Relaxed crystal structures

CuTi4Se8 (P-3m1), relaxed in PBEsol:
{"group": "P-3m1", "cell": {"a": 6.987, "c": 6.038}, "sites": [["Cu", "1b", 0, 0, 0.5], ["Ti", "1a", 0, 0, 0], ["Ti", "3e", 0.5, 0, 0], ["Se", "2d", "1/3", "2/3", 0.7455], ["Se", "6i", 0.1693, 0.8307, 0.2576]]}
